Relaxed point defects in Co14Ni (P42/mnm)

Each is one defect in a periodic cell, named by the atoms that it adds and removes. Nearby atoms may have rearranged, and its site needn't be the most stable one. Unless it was free, the lattice is the bulk crystal's, which may come from another functional.

One interstitial Br atom (BrCo84Ni6, net moment 159.8 μB), relaxed in r2SCAN with the lattice free:
91
Lattice="8.6138 0.0488 0.2082 0.0532 8.491 0.0761 0.3285 0.1123 13.7698" pbc="T T T"
Co 6.057 0.532 0.442
Co 1.519 1.51 0.982
Co 2.629 5.636 1.096
Co 4.234 2.142 1.37
Co 6.283 2.97 1.45
Co 7.249 6.954 1.532
Co 3.17 8.468 2.023
Co 2.159 3.532 2.069
Br 4.881 6.505 2.226
Co 0.929 7.646 2.26
Co 7.687 0.854 2.394
Co 0.511 5.326 2.446
Co 8.404 3.14 2.536
Ni 4.419 4.158 2.649
Co 6.79 4.87 2.819
Co 5.369 0.5 2.881
Co 1.268 1.359 3.247
Co 3.384 2.031 3.424
Co 2.74 5.71 3.449
Co 6.018 2.674 3.739
Co 7.483 7.024 3.808
Co 2.752 8.083 4.407
Co 1.567 3.76 4.46
Co 0.933 6.248 4.752
Co 6.705 0.533 4.88
Co 8.27 2.264 4.873
Co 7.9 4.603 4.894
Co 5.001 7.367 5.02
Ni 0.418 8.44 4.951
Co 3.904 3.569 5.057
Co 5.644 5.112 5.063
Co 4.475 1.143 5.177
Co 2.015 1.616 5.597
Co 3.114 5.859 5.761
Co 6.21 2.766 6.021
Co 7.359 6.953 6.089
Co 2.325 3.755 6.898
Co 0.599 5.399 6.961
Co 3.452 8.186 6.961
Co 8.629 3.137 7.075
Co 1.176 7.658 7.111
Co 5.734 0.362 7.165
Co 8.001 0.869 7.175
Co 3.985 2.088 7.182
Ni 4.622 4.315 7.19
Co 6.926 4.821 7.216
Co 5.206 6.529 7.204
Co 1.761 1.521 7.919
Co 2.966 5.842 8.076
Co 6.16 2.754 8.298
Co 7.339 6.988 8.358
Co 1.392 3.921 9.119
Co 4.234 1.133 9.249
Co 2.542 7.951 9.224
Co 3.672 3.479 9.274
Co 0.827 6.24 9.281
Ni 0.271 8.496 9.274
Co 6.572 0.578 9.426
Co 8.287 2.301 9.362
Co 5.45 5.094 9.373
Co 4.896 7.386 9.386
Co 7.715 4.625 9.516
Co 1.785 1.562 10.229
Co 2.98 5.788 10.331
Co 6.14 2.701 10.567
Co 7.327 6.993 10.661
Co 3.907 2.029 11.353
Co 2.183 3.724 11.395
Ni 4.514 4.242 11.492
Co 5.112 6.471 11.541
Co 1.091 7.674 11.485
Co 3.386 8.151 11.457
Co 7.924 0.887 11.642
Co 8.502 3.165 11.631
Co 0.501 5.415 11.555
Co 5.668 0.315 11.668
Co 6.779 4.82 11.763
Co 1.71 1.542 12.473
Co 2.91 5.785 12.603
Co 6.012 2.67 12.902
Co 7.192 7.051 12.954
Co 4.057 0.998 13.378
Co 3.432 3.36 13.446
Co 4.775 7.267 13.68
Co 2.444 7.92 13.709
Co 1.273 3.991 13.751
Co 5.232 4.841 13.764
Co 0.792 6.287 13.809
Co 8.264 2.324 13.864
Ni 8.796 8.598 13.942
Co 7.637 4.77 13.984
